Relaxed structures: P63/mcm Hf5Si3(0001) on Fm-3m Cu(100)

2 cells of Hf5Si3(0001) on 17 of Cu(100), with [11-20] along [01-2]; the film is strained by +3.9% and −2.2% in the plane and −0.2% along its normal. The learned potential PET-MAD placed the film on the substrate, for up to three pairs of terminations. DFT then relaxed up to 6 Å on each side of the interface, with the rest of the substrate held and the rest of the film rigid, and the same atoms of each slab alone.

The interface (119 Cu, 50 Hf and 30 Si atoms), relaxed in r2SCAN+rVV10:
199
Lattice="2.5239 7.5718 0 -12.6197 5.0479 0 0 0 38.4" pbc="T T F"
Cu -5.048 2.523 7.14
Cu -2.524 2.523 7.14
Cu 0 2.523 7.14
Cu -10.096 5.047 7.14
Cu -7.572 5.047 7.14
Cu -5.048 5.047 7.14
Cu -2.524 5.047 7.14
Cu 0 5.047 7.14
Cu -10.096 7.571 7.14
Cu -7.572 7.571 7.14
Cu -5.048 7.57 7.14
Cu -2.524 7.571 7.14
Cu 0 7.57 7.14
Cu 2.524 7.571 7.14
Cu -10.096 10.095 7.14
Cu -7.572 10.095 7.14
Cu -5.048 10.094 7.14
Cu -1.263 1.261 8.858
Cu -8.834 3.784 8.858
Cu -6.311 3.784 8.858
Cu -3.787 3.784 8.858
Cu -1.263 3.784 8.858
Cu 1.261 3.784 8.858
Cu -11.358 6.308 8.858
Cu -8.834 6.308 8.858
Cu -6.311 6.308 8.858
Cu -3.787 6.308 8.858
Cu -1.263 6.308 8.858
Cu 1.261 6.308 8.858
Cu -8.834 8.832 8.858
Cu -6.311 8.832 8.858
Cu -3.787 8.832 8.858
Cu -1.263 8.832 8.858
Cu -8.834 11.356 8.858
Cu 0.001 0.001 10.636
Cu -5.047 2.525 10.636
Cu -2.523 2.525 10.636
Cu 0.001 2.525 10.636
Cu -10.095 5.049 10.636
Cu -7.571 5.049 10.636
Cu -5.047 5.049 10.636
Cu -2.523 5.049 10.636
Cu 0.001 5.049 10.636
Cu -10.095 7.573 10.636
Cu -7.571 7.573 10.636
Cu -5.047 7.573 10.636
Cu -2.523 7.573 10.636
Cu 0.001 7.573 10.636
Cu -10.095 10.097 10.636
Cu -7.571 10.097 10.636
Cu -5.047 10.097 10.636
Cu -1.262 1.262 12.389
Cu -8.834 3.786 12.389
Cu -6.31 3.786 12.389
Cu -3.786 3.786 12.389
Cu -1.262 3.786 12.389
Cu 1.262 3.786 12.389
Cu -11.358 6.31 12.389
Cu -8.834 6.31 12.389
Cu -6.31 6.31 12.389
Cu -3.786 6.31 12.389
Cu -1.262 6.31 12.389
Cu 1.262 6.31 12.389
Cu -8.834 8.834 12.389
Cu -6.31 8.834 12.389
Cu -3.786 8.834 12.389
Cu -1.262 8.834 12.389
Cu -8.834 11.358 12.389
Cu -12.532 5.114 14.045
Cu -2.606 2.44 14.062
Cu -0.024 2.507 14.111
Cu -2.627 5.107 14.123
Cu -7.611 7.549 14.127
Cu -5.055 7.628 14.148
Cu -0.003 7.574 14.135
Cu -5.018 2.625 14.213
Cu -10.08 4.948 14.211
Cu -7.606 5.042 14.183
Cu -0.006 5.038 14.225
Cu -5.111 5.15 14.241
Cu -9.976 10.011 14.158
Cu -7.481 10.004 14.247
Cu -5.002 10.114 14.185
Cu -2.489 7.606 14.345
Cu -10.159 7.53 14.386
Cu 1.555 6.441 15.634
Cu -1.589 3.667 15.664
Cu -1.241 1.269 16.01
Cu -6.349 3.868 16.015
Cu -6.64 6.411 16.025
Cu -3.587 9.064 16.048
Cu -8.74 3.731 16.068
Cu -8.966 6.098 16.098
Cu -5.965 8.794 16.113
Cu -11.404 5.654 16.16
Cu -8.331 8.447 16.248
Cu -8.636 10.899 16.225
Cu -3.67 2.057 16.299
Cu -4.005 4.366 16.325
Cu -4.329 6.787 16.25
Cu 0.53 2.787 16.392
Cu -2.206 5.908 16.408
Cu -0.501 7.398 16.519
Cu -10.426 9.361 16.531
Cu -0.024 5.081 16.745
Cu -5.861 5.245 17.939
Cu 1.659 6.592 17.946
Cu -10.14 7.11 17.896
Cu -2.458 8.14 17.917
Cu -6.955 10.009 17.923
Cu -1.846 3.727 17.957
Cu -4.43 10.208 18.142
Cu -11.063 4.623 18.349
Cu -7.435 7.44 18.262
Cu -2.397 1.229 18.387
Cu -0.01 1.415 18.396
Cu -3.555 5.885 18.441
Cu -5.051 7.855 18.361
Cu 0.67 3.73 18.588
Hf -8.437 4.931 18.801
Hf -4.279 3.161 18.877
Hf -9.316 9.532 18.939
Hf -0.858 6.184 19.004
Si -6.617 3.324 20.41
Hf -1.305 3.074 20.524
Hf -5.716 5.996 20.513
Si -8.158 7.323 20.501
Hf -3.305 8.121 20.548
Hf -6.344 9.38 20.468
Si -8.084 11.609 20.54
Si -3.057 5.261 20.597
Hf -10.862 6.879 20.564
Hf 1.863 7.269 20.568
Si -0.589 8.59 20.599
Si 0.98 4.603 20.661
Hf -4.289 3.174 21.806
Hf -8.406 4.908 21.784
Hf -9.253 9.484 21.828
Hf -0.868 6.182 21.855
Hf -1.841 1.212 23.229
Hf 0.629 3.446 23.25
Si -2.006 3.99 23.184
Hf -11.321 4.943 23.226
Si -6.053 4.87 23.204
Si 1.53 6.122 23.202
Hf -3.768 6.212 23.24
Si -9.644 7.061 23.2
Hf -6.885 7.524 23.198
Si -2.086 8.334 23.198
Hf -4.418 9.764 23.209
Si -7.025 10.309 23.174
Hf -4.234 3.185 24.576
Hf -8.438 4.908 24.575
Hf -0.866 6.17 24.575
Hf -9.282 9.495 24.576
Hf -1.334 3.147 25.933
Si -6.625 3.22 25.937
Si 0.946 4.481 25.937
Si -3.112 5.365 25.934
Hf -5.722 5.901 25.937
Hf -10.81 6.874 25.936
Hf 1.85 7.163 25.937
Si -8.047 7.34 25.936
Hf -3.238 8.136 25.936
Si -0.475 8.602 25.936
Hf -6.382 9.457 25.933
Si -8.16 11.675 25.934
Hf -4.225 3.189 27.319
Hf -8.432 4.901 27.32
Hf -0.861 6.163 27.32
Hf -9.273 9.499 27.319
Hf -1.814 1.216 28.602
Hf 0.645 3.458 28.618
Hf -11.313 4.933 28.622
Hf -3.741 6.195 28.622
Hf -6.862 7.526 28.602
Hf -4.403 9.768 28.618
Si -1.979 3.98 28.68
Si -6.048 4.867 28.672
Si 1.524 6.129 28.672
Si -9.636 7.069 28.665
Si -2.065 8.331 28.665
Si -7.027 10.29 28.68
Hf -4.229 3.215 30.194
Hf -8.437 4.868 30.195
Hf -0.866 6.13 30.195
Hf -9.277 9.525 30.194
Hf -1.302 3.08 31.241
Hf -5.724 5.976 31.225
Hf -10.888 6.868 31.171
Hf 1.848 7.238 31.225
Si -8.058 7.332 31.214
Hf -3.317 8.13 31.171
Si -0.486 8.594 31.214
Hf -6.35 9.39 31.241
Si -6.629 3.177 31.315
Si 0.943 4.439 31.315
Si -3.15 5.416 31.335
Si -8.198 11.726 31.335

The strained slab of P63/mcm Hf5Si3(0001) alone (50 Hf and 30 Si atoms), relaxed in r2SCAN+rVV10:
80
Lattice="2.5239 7.5718 0 -12.6197 5.0479 0 0 0 25.6" pbc="T T F"
Hf -4.177 3.208 6.691
Hf -8.408 4.835 6.694
Hf -0.836 6.098 6.694
Hf -9.225 9.519 6.691
Si -6.602 3.229 7.947
Si 0.97 4.491 7.947
Si -8.102 7.312 7.889
Si -0.53 8.574 7.89
Si -3.092 5.347 7.979
Si -8.14 11.657 7.979
Hf -1.334 3.119 8.188
Hf -5.733 5.892 8.222
Hf 1.839 7.154 8.222
Hf -6.382 9.429 8.188
Hf -10.841 6.874 8.261
Hf -3.269 8.136 8.261
Hf -4.229 3.16 9.396
Hf -8.426 4.913 9.398
Hf -0.854 6.175 9.398
Hf -9.277 9.47 9.396
Hf -1.839 1.207 10.789
Hf 0.635 3.459 10.798
Si -1.979 3.975 10.794
Hf -11.319 4.924 10.807
Si -6.04 4.868 10.814
Si 1.532 6.13 10.814
Hf -3.747 6.186 10.807
Si -9.668 7.057 10.822
Hf -6.887 7.516 10.789
Si -2.096 8.319 10.822
Hf -4.413 9.769 10.798
Si -7.027 10.285 10.794
Hf -4.233 3.176 12.155
Hf -8.436 4.899 12.155
Hf -0.865 6.161 12.155
Hf -9.281 9.486 12.155
Hf -1.332 3.138 13.512
Si -6.624 3.211 13.517
Si 0.948 4.473 13.517
Si -3.111 5.357 13.514
Hf -5.721 5.892 13.516
Hf -10.809 6.865 13.516
Hf 1.851 7.154 13.516
Si -8.046 7.331 13.515
Hf -3.237 8.127 13.516
Si -0.474 8.593 13.515
Hf -6.38 9.448 13.512
Si -8.159 11.667 13.514
Hf -4.223 3.18 14.898
Hf -8.431 4.892 14.899
Hf -0.859 6.154 14.899
Hf -9.271 9.49 14.898
Hf -1.813 1.208 16.182
Hf 0.646 3.449 16.198
Hf -11.311 4.925 16.202
Hf -3.739 6.187 16.202
Si -9.635 7.06 16.244
Hf -6.861 7.518 16.182
Si -2.063 8.322 16.244
Hf -4.401 9.759 16.198
Si -1.977 3.971 16.259
Si -6.047 4.859 16.252
Si 1.525 6.121 16.252
Si -7.025 10.281 16.259
Hf -4.228 3.207 17.774
Hf -8.436 4.859 17.775
Hf -0.864 6.121 17.775
Hf -9.275 9.517 17.774
Hf -1.301 3.072 18.821
Hf -5.722 5.968 18.805
Hf -10.887 6.86 18.751
Hf 1.85 7.23 18.805
Si -8.057 7.324 18.794
Hf -3.315 8.122 18.751
Si -0.485 8.586 18.794
Hf -6.349 9.382 18.821
Si -6.628 3.169 18.894
Si 0.944 4.431 18.894
Si -3.149 5.407 18.915
Si -8.196 11.717 18.915

The interface (119 Cu, 50 Hf and 30 Si atoms), relaxed in r2SCAN+rVV10:
199
Lattice="2.5239 7.5718 0 -12.6197 5.0479 0 0 0 38.4" pbc="T T F"
Cu -5.048 2.523 6.711
Cu -2.524 2.523 6.711
Cu 0 2.523 6.711
Cu -10.096 5.047 6.711
Cu -7.572 5.047 6.711
Cu -5.048 5.047 6.711
Cu -2.524 5.047 6.711
Cu 0 5.047 6.711
Cu -10.096 7.571 6.711
Cu -7.572 7.571 6.711
Cu -5.048 7.57 6.711
Cu -2.524 7.571 6.711
Cu 0 7.57 6.711
Cu 2.524 7.571 6.711
Cu -10.096 10.095 6.711
Cu -7.572 10.095 6.711
Cu -5.048 10.094 6.711
Cu -1.263 1.261 8.429
Cu -8.834 3.784 8.429
Cu -6.311 3.784 8.429
Cu -3.787 3.784 8.429
Cu -1.263 3.784 8.429
Cu 1.261 3.784 8.429
Cu -11.358 6.308 8.429
Cu -8.834 6.308 8.429
Cu -6.311 6.308 8.429
Cu -3.787 6.308 8.429
Cu -1.263 6.308 8.429
Cu 1.261 6.308 8.429
Cu -8.834 8.832 8.429
Cu -6.311 8.832 8.429
Cu -3.787 8.832 8.429
Cu -1.263 8.832 8.429
Cu -8.834 11.356 8.429
Cu 0.001 0.001 10.206
Cu -5.047 2.525 10.206
Cu -2.523 2.525 10.206
Cu 0.001 2.525 10.206
Cu -10.095 5.049 10.206
Cu -7.571 5.049 10.206
Cu -5.047 5.049 10.206
Cu -2.523 5.049 10.206
Cu 0.001 5.049 10.206
Cu -10.095 7.573 10.206
Cu -7.571 7.573 10.206
Cu -5.047 7.573 10.206
Cu -2.523 7.573 10.206
Cu 0.001 7.573 10.206
Cu -10.095 10.097 10.206
Cu -7.571 10.097 10.206
Cu -5.047 10.097 10.206
Cu -1.262 1.262 11.96
Cu -8.834 3.786 11.96
Cu -6.31 3.786 11.96
Cu -3.786 3.786 11.96
Cu -1.262 3.786 11.96
Cu 1.262 3.786 11.96
Cu -11.358 6.31 11.96
Cu -8.834 6.31 11.96
Cu -6.31 6.31 11.96
Cu -3.786 6.31 11.96
Cu -1.262 6.31 11.96
Cu 1.262 6.31 11.96
Cu -8.834 8.834 11.96
Cu -6.31 8.834 11.96
Cu -3.786 8.834 11.96
Cu -1.262 8.834 11.96
Cu -8.834 11.358 11.96
Cu -2.514 2.497 13.726
Cu 0.012 2.528 13.73
Cu -5.056 5.001 13.74
Cu -2.517 5.033 13.73
Cu -0.005 5.03 13.724
Cu -12.607 5.074 13.737
Cu 0.016 7.537 13.716
Cu -10.109 7.618 13.723
Cu -7.62 7.56 13.704
Cu -5.036 7.551 13.718
Cu -10.125 10.116 13.708
Cu -7.563 10.137 13.717
Cu -5.062 2.481 13.785
Cu -7.598 5.023 13.757
Cu -10.056 5.104 13.758
Cu -2.521 7.557 13.782
Cu -5.04 10.113 13.771
Cu -6.383 8.798 15.341
Cu -6.372 6.228 15.447
Cu -8.79 11.397 15.404
Cu -1.225 1.279 15.533
Cu -3.727 3.737 15.47
Cu -1.231 3.759 15.51
Cu -3.806 6.258 15.49
Cu 1.22 6.294 15.494
Cu -11.292 6.398 15.521
Cu -1.131 8.685 15.51
Cu -8.953 8.98 15.503
Cu -6.336 3.748 15.605
Cu 1.221 3.781 15.592
Cu -1.231 6.221 15.574
Cu -8.809 6.479 15.605
Cu -3.863 8.802 15.618
Cu -8.835 3.959 15.728
Cu -9.986 12.571 17.042
Cu -4.764 2.321 17.118
Cu -5.278 7.39 17.159
Cu -4.906 4.943 17.316
Cu -2.534 7.377 17.275
Cu -2.351 2.634 17.362
Cu -0.093 4.805 17.432
Cu -2.545 5.016 17.369
Cu -7.698 8.358 17.353
Cu -5.839 9.846 17.401
Cu -10.111 5.412 17.47
Cu -10.068 7.792 17.504
Cu -10.36 10.228 17.464
Cu 0.111 2.311 17.593
Cu -8.065 10.726 17.621
Hf 0.094 7.541 17.888
Hf -7.453 5.93 18.001
Cu -6.587 3.491 18.058
Cu -3.929 8.776 18.489
Si -6.265 8.432 19.359
Si -1.331 2.171 19.495
Hf -3.958 2.867 19.614
Hf -12.077 5 19.613
Si 1.263 5.491 19.603
Si -9.747 6.426 19.616
Hf -8.991 3.769 19.749
Hf -4.456 6.241 19.674
Si -2.177 7.686 19.683
Hf -8.906 9.141 19.704
Hf -1.449 5.016 19.776
Si -6.273 4.325 20.061
Hf 0.958 3.015 20.688
Hf -7.399 6.499 20.93
Hf 0.182 7.644 20.883
Hf -4.103 9.334 20.917
Si -0.111 0.878 22.28
Si -4.19 1.745 22.26
Hf -1.879 3.066 22.253
Si -7.752 3.986 22.281
Si -0.215 5.207 22.304
Hf -10.113 5.387 22.323
Hf -2.54 6.655 22.347
Si -9.262 8.072 22.287
Hf -6.941 9.421 22.274
Hf -10.092 10.719 22.29
Hf -4.963 4.41 22.407
Si -5.156 7.191 22.357
Hf 0.993 3.064 23.624
Hf -7.423 6.402 23.685
Hf 0.164 7.659 23.663
Hf -4.039 9.391 23.682
Si -1.252 2.269 25.039
Hf -3.861 2.804 25.041
Hf -8.949 3.777 25.04
Si -6.186 4.243 25.04
Hf -1.378 5.039 25.04
Hf -12.093 5.098 25.037
Si 1.386 5.505 25.04
Si -9.812 6.433 25.041
Hf -4.521 6.36 25.037
Si -2.241 7.695 25.041
Si -6.3 8.579 25.039
Hf -8.909 9.114 25.041
Hf 0.996 3.067 26.421
Hf -7.414 6.402 26.401
Hf 0.158 7.664 26.401
Hf -4.052 9.377 26.421
Si -7.797 3.949 27.75
Hf -5.032 4.43 27.749
Si -0.225 5.211 27.75
Hf -10.121 5.407 27.743
Hf -2.549 6.669 27.743
Hf -10.08 10.739 27.749
Si -0.101 0.896 27.762
Si -4.209 1.778 27.771
Hf -1.886 3.082 27.766
Si -5.149 7.206 27.762
Si -9.257 8.088 27.771
Hf -6.934 9.391 27.766
Hf -7.411 6.4 29.101
Hf 0.161 7.662 29.101
Hf 0.984 3.049 29.319
Hf -4.064 9.359 29.319
Hf -3.861 2.863 30.319
Hf -9.013 3.765 30.266
Hf -12.071 5.037 30.331
Hf -1.442 5.027 30.266
Hf -4.5 6.299 30.331
Hf -8.909 9.172 30.319
Si -6.261 4.266 30.45
Si 1.311 5.528 30.45
Si -9.758 6.431 30.503
Si -2.187 7.693 30.503
Si -1.277 2.209 30.563
Si -6.325 8.519 30.563
Hf -7.396 6.352 31.796
Hf 0.176 7.614 31.796

The strained slab of P63/mcm Hf5Si3(0001) alone (50 Hf and 30 Si atoms), relaxed in r2SCAN+rVV10:
80
Lattice="2.5239 7.5718 0 -12.6197 5.0479 0 0 0 26.88" pbc="T T F"
Hf -7.391 6.357 6.685
Hf 0.181 7.619 6.685
Si -1.269 2.216 7.871
Si -9.765 6.393 7.927
Si -2.193 7.655 7.927
Si -6.317 8.525 7.871
Si -6.201 4.247 7.958
Si 1.37 5.509 7.958
Hf -12.094 5.069 8.142
Hf -4.522 6.331 8.142
Hf -3.854 2.801 8.167
Hf -9.001 3.747 8.204
Hf -1.429 5.009 8.204
Hf -8.902 9.11 8.167
Hf 0.991 3.042 9.133
Hf -4.057 9.351 9.133
Hf -7.397 6.369 9.362
Hf 0.175 7.631 9.362
Si -0.099 0.883 10.722
Si -4.204 1.75 10.694
Hf -1.874 3.063 10.704
Si -7.785 3.927 10.719
Hf -5.02 4.411 10.729
Si -0.213 5.189 10.719
Hf -10.115 5.394 10.73
Hf -2.543 6.656 10.73
Si -5.147 7.193 10.722
Si -9.252 8.06 10.694
Hf -6.922 9.373 10.704
Hf -10.068 10.721 10.729
Hf 1 3.062 12.057
Hf -7.415 6.377 12.07
Hf 0.157 7.639 12.07
Hf -4.048 9.371 12.057
Si -1.251 2.251 13.438
Hf -3.86 2.786 13.441
Hf -8.948 3.759 13.44
Si -6.185 4.225 13.439
Hf -1.377 5.021 13.44
Hf -12.092 5.08 13.436
Si 1.387 5.487 13.439
Hf -4.52 6.342 13.436
Si -9.811 6.415 13.441
Si -2.24 7.677 13.441
Si -6.298 8.56 13.438
Hf -8.908 9.096 13.441
Hf 0.997 3.049 14.821
Hf -7.413 6.384 14.8
Hf 0.159 7.646 14.8
Hf -4.051 9.359 14.821
Si -7.796 3.931 16.149
Hf -5.031 4.412 16.149
Si -0.224 5.193 16.149
Hf -10.12 5.389 16.142
Hf -2.548 6.651 16.142
Hf -10.079 10.721 16.149
Si -0.1 0.878 16.162
Si -4.208 1.76 16.171
Hf -1.885 3.064 16.165
Si -5.147 7.188 16.162
Si -9.256 8.07 16.171
Hf -6.932 9.373 16.165
Hf -7.41 6.382 17.501
Hf 0.162 7.643 17.501
Hf 0.985 3.031 17.718
Hf -4.063 9.341 17.718
Hf -3.86 2.845 18.718
Hf -9.012 3.747 18.666
Hf -12.07 5.019 18.73
Hf -1.44 5.009 18.666
Hf -4.498 6.281 18.73
Hf -8.908 9.154 18.718
Si -6.26 4.247 18.85
Si 1.312 5.509 18.85
Si -9.757 6.413 18.903
Si -2.185 7.675 18.903
Si -1.276 2.191 18.963
Si -6.323 8.501 18.963
Hf -7.395 6.334 20.195
Hf 0.177 7.596 20.195

The interface (119 Cu, 50 Hf and 30 Si atoms), relaxed in r2SCAN+rVV10:
199
Lattice="2.5239 7.5718 0 -12.6197 5.0479 0 0 0 38.4" pbc="T T F"
Cu -5.048 2.523 6.87
Cu -2.524 2.523 6.87
Cu 0 2.523 6.87
Cu -10.096 5.047 6.87
Cu -7.572 5.047 6.87
Cu -5.048 5.047 6.87
Cu -2.524 5.047 6.87
Cu 0 5.047 6.87
Cu -10.096 7.571 6.87
Cu -7.572 7.571 6.87
Cu -5.048 7.57 6.87
Cu -2.524 7.571 6.87
Cu 0 7.57 6.87
Cu 2.524 7.571 6.87
Cu -10.096 10.095 6.87
Cu -7.572 10.095 6.87
Cu -5.048 10.094 6.87
Cu -1.263 1.261 8.588
Cu -8.834 3.784 8.588
Cu -6.311 3.784 8.588
Cu -3.787 3.784 8.588
Cu -1.263 3.784 8.588
Cu 1.261 3.784 8.588
Cu -11.358 6.308 8.588
Cu -8.834 6.308 8.588
Cu -6.311 6.308 8.588
Cu -3.787 6.308 8.588
Cu -1.263 6.308 8.588
Cu 1.261 6.308 8.588
Cu -8.834 8.832 8.588
Cu -6.311 8.832 8.588
Cu -3.787 8.832 8.588
Cu -1.263 8.832 8.588
Cu -8.834 11.356 8.588
Cu 0.001 0.001 10.366
Cu -5.047 2.525 10.366
Cu -2.523 2.525 10.366
Cu 0.001 2.525 10.366
Cu -10.095 5.049 10.366
Cu -7.571 5.049 10.366
Cu -5.047 5.049 10.366
Cu -2.523 5.049 10.366
Cu 0.001 5.049 10.366
Cu -10.095 7.573 10.366
Cu -7.571 7.573 10.366
Cu -5.047 7.573 10.366
Cu -2.523 7.573 10.366
Cu 0.001 7.573 10.366
Cu -10.095 10.097 10.366
Cu -7.571 10.097 10.366
Cu -5.047 10.097 10.366
Cu -1.262 1.262 12.12
Cu -8.834 3.786 12.12
Cu -6.31 3.786 12.12
Cu -3.786 3.786 12.12
Cu -1.262 3.786 12.12
Cu 1.262 3.786 12.12
Cu -11.358 6.31 12.12
Cu -8.834 6.31 12.12
Cu -6.31 6.31 12.12
Cu -3.786 6.31 12.12
Cu -1.262 6.31 12.12
Cu 1.262 6.31 12.12
Cu -8.834 8.834 12.12
Cu -6.31 8.834 12.12
Cu -3.786 8.834 12.12
Cu -1.262 8.834 12.12
Cu -8.834 11.358 12.12
Cu 0.015 0.041 13.886
Cu -5.081 2.494 13.878
Cu -2.52 2.51 13.893
Cu 0.035 2.555 13.904
Cu -7.562 5.03 13.902
Cu -5.06 5.023 13.895
Cu -2.539 5.03 13.878
Cu -10.077 5.084 13.905
Cu 0.015 5.056 13.892
Cu -5.058 7.536 13.93
Cu -2.547 7.542 13.866
Cu -10.072 7.612 13.892
Cu -7.563 7.557 13.92
Cu 0.013 7.566 13.895
Cu -10.1 10.13 13.895
Cu -7.572 10.109 13.893
Cu -5.055 10.06 13.929
Cu -1.197 1.29 15.631
Cu -3.841 3.719 15.63
Cu -1.256 3.809 15.643
Cu -1.274 6.295 15.617
Cu -1.335 8.777 15.606
Cu -8.862 11.46 15.631
Cu -6.31 3.684 15.709
Cu -8.837 3.809 15.674
Cu 1.281 3.885 15.729
Cu -6.296 6.199 15.741
Cu -3.776 6.236 15.692
Cu -8.787 6.333 15.717
Cu 1.288 6.341 15.717
Cu -11.257 6.438 15.706
Cu -3.766 8.722 15.742
Cu -6.331 8.787 15.684
Cu -8.85 8.899 15.665
Cu -2.61 2.435 17.272
Cu 0.029 7.635 17.348
Cu -7.701 10.25 17.332
Cu -2.536 4.873 17.424
Cu -12.493 5.242 17.413
Cu -5.115 9.923 17.423
Cu -0.021 2.676 17.473
Cu -5.033 4.802 17.536
Cu -7.567 4.909 17.536
Cu -0.134 5.222 17.51
Cu -5.012 7.395 17.518
Cu -7.498 7.588 17.477
Cu -9.992 7.794 17.53
Cu -9.987 5.244 17.59
Cu -2.395 7.312 17.61
Cu -5.082 2.31 17.657
Cu -10.201 10.282 17.737
Si -8.662 11.621 19.247
Si -3.64 5.632 19.329
Si -0.99 8.705 19.326
Si -7.016 3.373 19.419
Hf -1.743 3.22 19.543
Si 0.594 4.428 19.499
Hf -6.237 6.077 19.605
Hf -11.349 6.784 19.629
Hf 1.352 7.182 19.583
Si -8.614 7.316 19.552
Hf -6.751 9.341 19.561
Hf -3.769 8.341 19.669
Hf -1.318 6.213 20.48
Hf -4.634 3.332 20.556
Hf -8.955 4.874 20.561
Hf -9.673 9.533 20.614
Hf -2.297 1.255 22.075
Hf 0.199 3.489 22.137
Si -2.422 4.055 22.104
Hf -11.771 4.942 22.102
Si -6.503 4.919 22.111
Si 1.062 6.132 22.101
Hf -4.177 6.25 22.082
Si -10.091 7.083 22.116
Si -2.514 8.401 22.14
Hf -4.846 9.849 22.137
Si -7.481 10.329 22.131
Hf -7.339 7.567 22.177
Hf -4.673 3.252 23.44
Hf -8.883 4.949 23.445
Hf -1.307 6.218 23.428
Hf -9.732 9.532 23.459
Hf -1.782 3.195 24.837
Si -7.073 3.268 24.842
Si 0.498 4.53 24.842
Si -3.561 5.414 24.839
Hf -6.17 5.949 24.841
Hf -11.258 6.922 24.841
Hf 1.402 7.211 24.841
Si -8.495 7.388 24.84
Hf -3.686 8.184 24.841
Si -0.923 8.65 24.84
Hf -6.83 9.505 24.837
Si -8.608 11.724 24.839
Hf -4.681 3.236 26.201
Hf -8.885 4.954 26.201
Hf -1.313 6.216 26.201
Hf -9.728 9.546 26.201
Hf -11.776 4.976 27.549
Hf -4.204 6.238 27.549
Si -10.122 7.112 27.543
Si -2.55 8.374 27.543
Hf -2.306 1.264 27.562
Hf 0.177 3.513 27.555
Si -2.431 4.031 27.555
Si -6.497 4.921 27.552
Si 1.074 6.183 27.552
Hf -7.354 7.574 27.562
Hf -4.871 9.822 27.555
Si -7.479 10.341 27.555
Hf -4.683 3.236 28.963
Hf -8.889 4.951 28.963
Hf -1.317 6.213 28.963
Hf -9.731 9.546 28.963
Hf -6.181 5.976 30.148
Hf -11.286 6.927 30.107
Hf 1.391 7.238 30.148
Hf -3.714 8.189 30.107
Hf -1.784 3.183 30.16
Hf -6.832 9.493 30.16
Si -7.06 3.304 30.371
Si 0.512 4.566 30.371
Si -3.548 5.398 30.376
Si -8.555 7.377 30.352
Si -0.983 8.639 30.352
Si -8.596 11.708 30.376
Hf -4.661 3.243 31.669
Hf -8.864 4.943 31.669
Hf -1.293 6.205 31.669
Hf -9.709 9.553 31.669

The strained slab of P63/mcm Hf5Si3(0001) alone (50 Hf and 30 Si atoms), relaxed in r2SCAN+rVV10:
80
Lattice="2.5239 7.5718 0 -12.6197 5.0479 0 0 0 25.6" pbc="T T F"
Si -7.067 3.187 6.626
Si 0.504 4.449 6.626
Si -3.584 5.463 6.607
Si -8.632 11.773 6.607
Si -8.439 7.372 6.705
Si -0.867 8.634 6.704
Hf -1.787 3.18 6.788
Hf -6.165 5.93 6.803
Hf -11.25 6.914 6.85
Hf 1.407 7.192 6.803
Hf -3.678 8.176 6.85
Hf -6.835 9.49 6.788
Hf -4.664 3.239 7.789
Hf -8.865 4.913 7.795
Hf -1.293 6.175 7.795
Hf -9.712 9.549 7.789
Si -2.425 4.024 9.344
Si -6.486 4.886 9.341
Si 1.086 6.148 9.341
Si -7.473 10.334 9.344
Hf -2.264 1.245 9.389
Hf 0.208 3.484 9.389
Hf -11.754 4.974 9.382
Hf -4.182 6.236 9.382
Si -10.07 7.103 9.353
Hf -7.312 7.555 9.389
Si -2.498 8.364 9.353
Hf -4.84 9.794 9.389
Hf -4.671 3.223 10.693
Hf -8.87 4.944 10.692
Hf -1.298 6.206 10.692
Hf -9.719 9.532 10.693
Hf -1.769 3.182 12.083
Si -7.061 3.255 12.087
Si 0.511 4.517 12.087
Si -3.548 5.401 12.085
Hf -6.157 5.936 12.087
Hf -11.245 6.909 12.087
Hf 1.415 7.198 12.087
Si -8.482 7.375 12.086
Hf -3.674 8.171 12.087
Si -0.91 8.637 12.086
Hf -6.817 9.492 12.083
Si -8.595 11.71 12.085
Hf -4.668 3.223 13.447
Hf -8.872 4.941 13.447
Hf -1.301 6.202 13.447
Hf -9.716 9.532 13.447
Hf -2.293 1.251 14.808
Hf 0.19 3.499 14.801
Si -2.418 4.018 14.801
Si -6.485 4.908 14.798
Hf -11.763 4.963 14.795
Hf -4.191 6.225 14.795
Si 1.087 6.17 14.798
Si -10.109 7.099 14.789
Hf -7.341 7.561 14.808
Si -2.537 8.361 14.789
Hf -4.858 9.809 14.801
Si -7.466 10.328 14.801
Hf -4.671 3.223 16.209
Hf -8.876 4.938 16.209
Hf -1.304 6.199 16.209
Hf -9.718 9.533 16.209
Hf -1.771 3.17 17.406
Hf -6.168 5.962 17.393
Hf -11.273 6.914 17.353
Hf 1.404 7.224 17.393
Hf -3.701 8.176 17.353
Hf -6.819 9.48 17.406
Si -7.047 3.291 17.617
Si 0.525 4.553 17.617
Si -3.535 5.385 17.621
Si -8.542 7.364 17.598
Si -0.97 8.626 17.598
Si -8.583 11.695 17.621
Hf -4.648 3.229 18.914
Hf -8.852 4.929 18.915
Hf -1.28 6.191 18.915
Hf -9.696 9.539 18.914
